Relaxed structures from a DFT study of Nb on Co's site in CoSi (P213)

They can include metastable forms and reference structures, such as a clean host or a free molecule. Learned potentials proposed many of the starting structures, and made any amorphous part.

A periodic cell (Co63NbSi64), relaxed in PBEsol:
128
Lattice="0 8.7707 8.7707 8.7707 0 8.7707 8.7707 8.7707 0" pbc="T T T"
Nb 0.61 0.614 0.612
Co 5.025 5.03 0.639
Co 3.78 2.877 1.562
Co 8.123 7.207 1.592
Co 5.941 3.756 2.837
Co 10.339 8.138 2.802
Co 1.561 3.783 2.875
Si 5.068 5.893 2.884
Co 5.896 8.116 2.864
Si 9.489 10.348 2.998
Si 3.711 3.714 3.712
Co 7.212 5.951 3.743
Si 8.078 8.114 3.689
Co 2.874 1.564 3.782
Co 2.835 5.944 3.755
Co 7.195 10.345 3.774
Co 5.027 0.641 5.027
Co 0.637 5.028 5.028
Co 5.031 5.034 5.032
Co 9.408 5.035 5.02
Co 5.018 9.412 5.034
Si 5.89 2.886 5.07
Si 5.886 7.268 5.083
Si 10.27 7.268 5.07
Co 9.409 9.41 5.051
Si 10.288 11.659 5.095
Co 3.753 2.838 5.943
Co 8.113 2.865 5.897
Si 2.883 5.071 5.892
Si 7.265 5.085 5.888
Co 3.741 7.216 5.95
Co 8.13 7.226 5.933
Co 12.511 7.216 5.934
Si 7.258 9.455 5.9
Si 11.656 9.458 5.906
Co 8.128 11.601 5.94
Co 5.948 3.744 7.214
Co 10.342 3.775 7.196
Co 1.59 8.126 7.205
Co 5.931 8.133 7.224
Co 10.318 8.132 7.217
Co 14.676 8.124 7.195
Co 5.932 12.514 7.214
Co 10.325 12.507 7.219
Si 5.082 5.89 7.267
Si 9.452 5.902 7.26
Si 5.068 10.273 7.267
Si 9.454 10.278 7.273
Si 13.835 10.276 7.26
Si 9.457 14.644 7.258
Co 7.204 1.593 8.125
Si 8.111 3.691 8.079
Co 2.862 5.899 8.114
Co 7.223 5.934 8.131
Co 11.598 5.942 8.13
Si 3.688 8.081 8.112
Si 8.08 8.083 8.082
Si 12.458 8.078 8.08
Co 2.799 10.342 8.137
Co 7.215 10.321 8.131
Co 11.602 10.323 8.133
Si 8.079 12.461 8.077
Si 12.476 12.462 8.081
Co 7.194 14.679 8.123
Co 5.032 5.021 9.41
Co 9.407 5.052 9.411
Co 5.049 9.413 9.408
Co 9.407 9.41 9.409
Co 13.758 9.409 9.408
Co 9.406 13.761 9.408
Si 10.345 3 9.491
Si 5.898 7.261 9.453
Si 10.275 7.274 9.455
Si 14.641 7.259 9.458
Si 10.277 11.64 9.456
Si 5.904 11.659 9.456
Si 14.643 11.656 9.451
Si 10.314 15.874 9.472
Co 8.135 2.803 10.341
Si 7.265 5.071 10.272
Si 11.655 5.097 10.29
Co 3.772 7.198 10.343
Co 8.129 7.218 10.319
Co 12.504 7.22 10.326
Si 2.997 9.492 10.346
Si 7.271 9.457 10.276
Si 11.637 9.458 10.279
Si 15.87 9.473 10.316
Co 8.131 11.606 10.321
Co 12.512 11.601 10.326
Si 7.258 13.838 10.274
Si 11.667 13.822 10.281
Co 5.939 8.131 11.599
Co 10.32 8.134 11.604
Si 9.454 10.281 11.639
Co 10.324 12.516 11.599
Co 14.719 12.511 11.598
Si 13.852 14.652 11.648
Si 9.454 5.907 11.658
Si 5.094 10.291 11.657
Si 13.819 10.283 11.669
Si 9.449 14.646 11.654
Co 7.213 5.935 12.512
Si 8.075 8.082 12.46
Si 12.459 8.083 12.477
Co 7.217 10.328 12.505
Co 11.597 10.327 12.514
Si 8.08 12.479 12.46
Si 12.467 12.471 12.469
Si 16.845 12.485 12.481
Co 11.596 14.722 12.51
Si 12.48 16.848 12.484
Si 10.272 7.261 13.836
Co 9.406 9.409 13.759
Si 10.28 11.671 13.82
Co 13.788 13.791 13.79
Si 14.652 16.029 13.83
Si 14.649 11.649 13.854
Si 7.256 9.46 14.642
Si 11.652 9.452 14.644
Co 8.121 7.197 14.677
Co 12.508 11.599 14.721
Si 16.026 13.832 14.654
Si 11.646 13.856 14.651
Si 9.47 10.317 15.871
Si 13.829 14.655 16.028
Si 12.482 12.483 16.847
Si 16.777 16.78 16.779

A periodic cell (Co63NbSi64, net moment 4.5 μB), relaxed in r2SCAN:
128
Lattice="0 8.764 8.764 8.764 0 8.764 8.764 8.764 0" pbc="T T T"
Nb 0.623 0.623 0.623
Co 5.023 5.027 0.641
Co 3.782 2.872 1.56
Co 8.123 7.202 1.57
Co 5.937 3.75 2.837
Co 10.335 8.139 2.81
Co 1.56 3.782 2.872
Si 5.064 5.888 2.881
Co 5.894 8.105 2.86
Si 9.465 10.344 3.015
Si 3.71 3.71 3.71
Co 2.837 5.937 3.75
Co 7.213 5.945 3.734
Si 8.074 8.104 3.69
Co 2.872 1.56 3.782
Co 7.186 10.336 3.773
Co 5.027 0.641 5.023
Co 0.641 5.023 5.027
Co 5.03 5.03 5.03
Co 9.402 5.03 5.019
Co 5.019 9.402 5.03
Co 9.404 9.394 5.048
Si 5.888 2.881 5.064
Si 5.886 7.258 5.079
Si 10.267 7.256 5.073
Si 10.285 11.648 5.091
Co 3.75 2.837 5.937
Co 8.105 2.86 5.894
Si 2.881 5.064 5.888
Si 7.258 5.079 5.886
Co 3.734 7.213 5.945
Co 8.122 7.219 5.933
Co 12.505 7.211 5.93
Si 7.253 9.446 5.9
Si 11.648 9.447 5.902
Co 8.126 11.591 5.938
Co 5.945 3.734 7.213
Co 10.336 3.773 7.186
Co 1.57 8.123 7.202
Co 5.933 8.122 7.219
Co 10.313 8.124 7.215
Co 14.663 8.119 7.19
Si 13.817 10.27 7.248
Co 5.93 12.505 7.211
Co 10.318 12.498 7.219
Si 9.446 14.626 7.25
Si 5.079 5.886 7.258
Si 9.446 5.9 7.253
Si 5.073 10.267 7.256
Si 9.449 10.269 7.265
Co 7.202 1.57 8.123
Si 8.104 3.69 8.074
Co 2.86 5.894 8.105
Co 7.219 5.933 8.122
Co 11.591 5.938 8.126
Si 3.69 8.074 8.104
Si 8.078 8.078 8.078
Si 12.448 8.074 8.076
Co 2.81 10.335 8.139
Co 7.215 10.313 8.124
Co 11.595 10.314 8.126
Si 8.076 12.448 8.074
Si 12.469 12.452 8.079
Co 7.19 14.663 8.119
Co 5.03 5.019 9.402
Co 9.394 5.048 9.404
Si 14.626 7.25 9.446
Si 5.9 7.253 9.446
Si 10.269 7.265 9.449
Co 5.048 9.404 9.394
Co 9.402 9.402 9.402
Co 13.759 9.405 9.393
Si 5.902 11.648 9.447
Si 10.271 11.629 9.449
Si 14.634 11.649 9.445
Co 9.393 13.759 9.405
Si 10.344 3.015 9.465
Si 10.317 15.859 9.466
Co 8.139 2.81 10.335
Si 7.256 5.073 10.267
Si 11.648 5.091 10.285
Co 3.773 7.186 10.336
Co 8.124 7.215 10.313
Co 12.498 7.219 10.318
Si 7.265 9.449 10.269
Si 11.629 9.449 10.271
Si 3.015 9.465 10.344
Si 15.859 9.466 10.317
Co 8.126 11.595 10.314
Co 12.503 11.59 10.317
Si 7.248 13.817 10.27
Si 11.658 13.808 10.276
Si 9.447 5.902 11.648
Co 5.938 8.126 11.591
Co 10.314 8.126 11.595
Si 5.091 10.285 11.648
Si 9.449 10.271 11.629
Co 10.317 12.503 11.59
Co 14.709 12.5 11.589
Si 9.445 14.634 11.649
Si 13.843 14.641 11.64
Si 13.808 10.276 11.658
Si 8.074 8.076 12.448
Co 7.211 5.93 12.505
Si 12.452 8.079 12.469
Co 7.219 10.318 12.498
Co 11.59 10.317 12.503
Si 8.079 12.469 12.452
Si 12.461 12.461 12.461
Si 16.836 12.477 12.479
Co 11.589 14.709 12.5
Si 12.479 16.836 12.477
Si 10.27 7.248 13.817
Co 9.405 9.393 13.759
Si 14.641 11.64 13.843
Si 10.276 11.658 13.808
Co 13.78 13.78 13.78
Si 14.643 16.015 13.816
Si 7.25 9.446 14.626
Si 11.649 9.445 14.634
Si 11.64 13.843 14.641
Si 16.015 13.816 14.643
Co 8.119 7.19 14.663
Co 12.5 11.589 14.709
Si 9.466 10.317 15.859
Si 13.816 14.643 16.015
Si 12.477 12.479 16.836
Si 16.76 16.76 16.76

A periodic cell (Co63NbSi64, net moment 1.6 μB), relaxed in RPBE:
128
Lattice="0 8.9164 8.9164 8.9164 0 8.9164 8.9164 8.9164 0" pbc="T T T"
Nb 0.617 0.617 0.617
Co 5.107 5.11 0.647
Co 3.847 2.918 1.592
Co 8.266 7.322 1.624
Co 10.516 8.279 2.845
Co 1.592 3.847 2.918
Co 6.045 3.82 2.881
Si 5.154 5.989 2.933
Co 5.998 8.251 2.909
Si 9.647 10.517 3.047
Co 2.918 1.592 3.847
Si 3.774 3.774 3.774
Co 2.881 6.045 3.82
Co 7.331 6.052 3.808
Si 8.212 8.247 3.753
Co 7.312 10.518 3.842
Co 5.11 0.647 5.107
Co 0.647 5.107 5.11
Co 5.113 5.113 5.113
Co 9.563 5.115 5.1
Co 5.1 9.563 5.115
Co 9.564 9.562 5.13
Si 5.989 2.933 5.154
Si 5.986 7.388 5.169
Si 10.442 7.388 5.156
Si 10.461 11.851 5.179
Co 3.82 2.881 6.045
Co 8.251 2.909 5.998
Si 2.933 5.154 5.989
Si 7.388 5.169 5.986
Co 8.269 7.341 6.036
Co 12.725 7.332 6.036
Si 7.381 9.611 6
Si 11.853 9.614 6.004
Co 8.269 11.789 6.044
Co 3.808 7.331 6.052
Co 6.052 3.808 7.331
Co 10.518 3.842 7.312
Co 1.624 8.266 7.322
Co 6.036 8.269 7.341
Co 10.495 8.27 7.334
Co 14.926 8.263 7.311
Co 6.036 12.725 7.332
Co 10.502 12.717 7.336
Si 5.169 5.986 7.388
Si 9.611 6 7.381
Si 5.156 10.442 7.388
Si 9.614 10.448 7.394
Si 14.066 10.446 7.38
Si 9.616 14.885 7.379
Si 8.247 3.753 8.212
Si 3.753 8.212 8.247
Si 8.217 8.217 8.217
Si 12.667 8.212 8.215
Si 8.215 12.667 8.212
Si 12.684 12.668 8.216
Co 7.322 1.624 8.266
Co 2.909 5.998 8.251
Co 7.341 6.036 8.269
Co 11.789 6.044 8.269
Co 2.845 10.516 8.279
Co 7.334 10.495 8.27
Co 11.794 10.497 8.272
Co 7.311 14.926 8.263
Si 10.517 3.047 9.647
Co 5.115 5.1 9.563
Co 9.562 5.13 9.564
Si 6 7.381 9.611
Si 10.448 7.394 9.614
Si 14.885 7.379 9.616
Co 5.13 9.564 9.562
Co 9.563 9.563 9.563
Co 13.989 9.561 9.56
Si 10.45 11.833 9.614
Si 14.887 11.85 9.61
Si 6.004 11.853 9.614
Co 9.56 13.989 9.561
Si 10.489 16.137 9.631
Si 7.388 5.156 10.442
Si 7.394 9.614 10.448
Si 11.833 9.614 10.45
Si 7.38 14.066 10.446
Co 8.279 2.845 10.516
Si 11.851 5.179 10.461
Co 3.842 7.312 10.518
Co 8.27 7.334 10.495
Co 12.717 7.336 10.502
Si 3.047 9.647 10.517
Si 16.137 9.631 10.489
Co 8.272 11.794 10.497
Co 12.726 11.789 10.502
Si 11.864 14.052 10.453
Co 6.044 8.269 11.789
Co 10.497 8.272 11.794
Si 9.614 10.45 11.833
Co 10.502 12.726 11.789
Co 14.97 12.722 11.787
Si 9.61 14.887 11.85
Si 14.086 14.894 11.843
Si 9.614 6.004 11.853
Si 5.179 10.461 11.851
Si 14.052 10.453 11.864
Co 7.332 6.036 12.725
Si 8.212 8.215 12.667
Si 12.668 8.216 12.684
Co 7.336 10.502 12.717
Co 11.789 10.502 12.726
Si 8.216 12.684 12.668
Si 12.677 12.677 12.677
Si 17.128 12.69 12.69
Co 11.787 14.97 12.722
Si 12.69 17.128 12.69
Co 9.561 9.56 13.989
Co 14.016 14.016 14.016
Si 10.446 7.38 14.066
Si 14.894 11.843 14.086
Si 10.453 11.864 14.052
Si 14.897 16.295 14.06
Co 8.263 7.311 14.926
Si 7.379 9.616 14.885
Si 11.85 9.61 14.887
Si 11.843 14.086 14.894
Si 16.295 14.06 14.897
Co 12.722 11.787 14.97
Si 9.631 10.489 16.137
Si 14.06 14.897 16.295
Si 12.69 12.69 17.128
Si 17.057 17.057 17.057
